Relaxed structures: P63/mmc TaS2(0001) on R-3 ZnSnF6(01-12)

6 cells of TaS2(0001) on 2 of ZnSnF6(01-12), with [1-100] along [01-1-1]; the film is strained by +0.3% and −4.7% in the plane and +1.9% along its normal. The learned potential PET-MAD placed the film on the substrate, for up to three pairs of terminations. DFT then relaxed up to 6 Å on each side of the interface, with the rest of the substrate held and the rest of the film rigid, and the same atoms of each slab alone.

The interface (60 F, 24 S, 10 Sn, 12 Ta and 10 Zn atoms), relaxed in r2SCAN+rVV10:
116
Lattice="0 5.4848 0 -10.0001 0 0 0 0 43.2" pbc="T T F"
F -6.791 4.758 6.545
F -1.791 4.758 6.545
F -8.511 2.898 7.797
F -3.511 2.898 7.797
F -9.153 0.159 7.854
F -4.153 0.159 7.854
Sn -7.523 4.571 8.289
Sn -2.523 4.571 8.289
Zn -9.989 1.805 8.489
Zn -4.989 1.805 8.489
F -6.631 0.788 8.883
F -1.631 0.788 8.883
F -5.963 3.456 8.871
F -0.963 3.456 8.871
F -8.174 4.374 10.162
F -3.174 4.374 10.162
F -9.212 1.616 10.305
F -4.212 1.616 10.305
F -6.593 2.421 11.543
F -1.593 2.421 11.543
F -5.874 5.192 11.538
F -0.874 5.192 11.538
Sn -5 1.39 12.094
Sn 0 1.39 12.094
Zn -7.5 4.132 12.094
Zn -2.5 4.132 12.094
F -8.391 0.372 12.636
F -3.391 0.372 12.636
F -9.13 3.082 12.641
F -4.13 3.082 12.641
F -5.739 1.165 13.917
F -0.739 1.165 13.917
F -6.761 3.894 13.953
F -1.761 3.894 13.953
F -8.37 1.977 15.229
F -3.37 1.977 15.229
F -9.109 4.687 15.234
F -4.109 4.687 15.234
Zn -5 0.927 15.776
Zn 0 0.927 15.776
Sn -7.5 3.669 15.776
Sn -2.5 3.669 15.776
F -5.891 2.651 16.317
F -0.891 2.651 16.317
F -6.63 5.361 16.323
F -1.63 5.361 16.323
F -9.261 0.689 17.635
F -4.261 0.689 17.635
F -8.239 3.444 17.598
F -3.239 3.444 17.598
F -6.609 1.481 18.916
F -1.609 1.481 18.916
F -5.87 4.256 18.911
F -0.87 4.256 18.911
Sn -5.001 0.462 19.437
Sn -0.001 0.461 19.437
Zn -7.492 3.2 19.491
Zn -2.493 3.201 19.489
F -9.125 2.135 20.01
F -4.129 2.141 19.999
F -8.408 4.92 19.994
F -3.412 4.918 19.997
F -5.782 0.232 21.231
F -0.775 0.238 21.235
F -6.787 2.939 21.382
F -1.79 2.98 21.385
F -3.361 1.057 22.564
F -9.016 3.857 22.598
F -8.355 1.052 22.718
F -3.996 3.878 22.725
Zn -4.996 0.058 23.039
Zn -0.007 5.478 23.042
Sn -2.456 2.717 23.237
Sn -7.463 2.768 23.241
F -0.836 1.644 23.678
F -5.856 1.689 23.714
F -6.465 4.432 23.72
F -1.457 4.36 23.791
F -3.246 2.36 24.922
F -8.264 2.719 24.957
S -8.109 1.107 27.402
S -4.776 1.122 27.392
S -1.442 1.124 27.391
S -9.781 3.869 27.396
S -6.439 3.865 27.395
S -3.108 3.881 27.412
Ta -9.771 2.026 28.969
Ta -6.447 2.025 28.97
Ta -3.11 2.027 28.969
Ta -8.109 4.758 28.982
Ta -4.777 4.77 28.984
Ta -1.441 4.773 28.985
S -8.109 1.121 30.546
S -4.775 1.13 30.544
S -1.442 1.132 30.545
S -9.776 3.863 30.551
S -6.442 3.861 30.55
S -3.109 3.866 30.551
S -9.777 0.254 33.497
S -6.443 0.254 33.497
S -3.11 0.254 33.497
S -8.11 2.996 33.497
S -4.777 2.996 33.497
S -1.443 2.996 33.497
Ta -9.779 2.106 35.068
Ta -6.446 2.106 35.068
Ta -3.112 2.106 35.068
Ta -8.112 4.848 35.068
Ta -4.779 4.848 35.068
Ta -1.446 4.848 35.068
S -9.781 0.259 36.651
S -6.447 0.259 36.651
S -3.114 0.259 36.651
S -8.114 3.001 36.651
S -4.781 3.001 36.651
S -1.447 3.001 36.651

The strained slab of P63/mmc TaS2(0001) alone (24 S and 12 Ta atoms), relaxed in r2SCAN+rVV10:
36
Lattice="0 5.4848 0 -10.0001 0 0 0 0 22.4" pbc="T T F"
S -8.108 1.119 6.567
S -4.775 1.119 6.567
S -1.441 1.119 6.567
S -9.775 3.861 6.567
S -6.441 3.861 6.567
S -3.108 3.861 6.567
Ta -9.775 2.022 8.146
Ta -6.442 2.022 8.146
Ta -3.108 2.022 8.146
Ta -8.108 4.764 8.146
Ta -4.775 4.764 8.146
Ta -1.442 4.764 8.146
S -8.108 1.119 9.717
S -4.775 1.119 9.717
S -1.442 1.119 9.717
S -9.775 3.861 9.717
S -6.442 3.861 9.717
S -3.108 3.861 9.717
S -9.769 0.229 12.683
S -6.436 0.229 12.683
S -3.102 0.229 12.683
S -8.102 2.971 12.683
S -4.769 2.971 12.683
S -1.436 2.971 12.683
Ta -9.771 2.081 14.254
Ta -6.438 2.081 14.254
Ta -3.104 2.081 14.254
Ta -8.104 4.823 14.254
Ta -4.771 4.823 14.254
Ta -1.438 4.823 14.254
S -9.773 0.234 15.836
S -6.44 0.234 15.836
S -3.106 0.234 15.836
S -8.106 2.976 15.836
S -4.773 2.976 15.836
S -1.44 2.976 15.836
